Relaxed crystal structures

Si2B2O7 (Pmn21), relaxed in HSE06:
{"group": "Pmn2_1", "cell": {"a": 11.906, "b": 4.767, "c": 4.365}, "sites": [["Si", "4b", 0.3728, 0.1648, 0.976], ["B", "4b", 0.2456, 0.6638, -0.0021], ["O", "2a", 0, 0.782, 0.5794], ["O", "4b", 0.3371, 0.8482, 0.0387], ["O", "4b", 0.3575, 0.2542, 0.6246], ["O", "4b", 0.2197, 0.6152, 0.6517]]}

Al2Si2O7 (C2/m), relaxed in HSE06:
{"group": "C2/m", "cell": {"a": 5.941, "b": 8, "c": 4.626, "beta": 103.26}, "sites": [["Al", "4g", 0, 0.3134, 0], ["Si", "4i", 0.2364, 0, 0.3988], ["O", "2c", 0, 0, 0.5], ["O", "4i", 0.415, 0, 0.732], ["O", "8j", 0.2313, 0.1701, 0.2025]]}

Al2Si2O7 (P21/c), relaxed in HSE06:
{"group": "P2_1/c", "cell": {"a": 4.74, "b": 9.299, "c": 5.361, "beta": 103.83}, "sites": [["Al", "4e", 0.3438, 0.188, 0.6552], ["Si", "4e", 0.1542, 0.6, 0.3285], ["O", "2a", 0, 0, 0], ["O", "4e", 0.1053, 0.2097, 0.3181], ["O", "4e", 0.2992, 0.4983, 0.1565], ["O", "4e", 0.4128, 0.7048, 0.4975]]}

Be2As2O7 (Pmn21), relaxed in HSE06:
{"group": "Pmn2_1", "cell": {"a": 12.13, "b": 5.063, "c": 4.736}, "sites": [["As", "4b", 0.3706, 0.1689, 0.976], ["Be", "4b", 0.2458, 0.6629, -0.0062], ["O", "2a", 0, 0.7499, 0.6019], ["O", "4b", 0.3473, 0.8577, 0.0553], ["O", "4b", 0.3658, 0.2465, 0.6381], ["O", "4b", 0.2166, 0.622, 0.6507]]}

Al2Si2O7 (P-1), relaxed in HSE06:
{"group": "P-1", "cell": {"a": 4.899, "b": 5.362, "c": 4.748, "alpha": 103.98, "beta": 104.44, "gamma": 97.23}, "sites": [["Al", "2i", 0.6225, 0.2733, 0.0396], ["Si", "2i", 0.1988, 0.2086, 0.4072], ["O", "1b", 0, 0, 0.5], ["O", "2i", -0.0065, 0.3457, 0.2053], ["O", "2i", 0.4026, 0.0758, 0.2069], ["O", "2i", 0.4246, 0.3934, 0.7325]]}
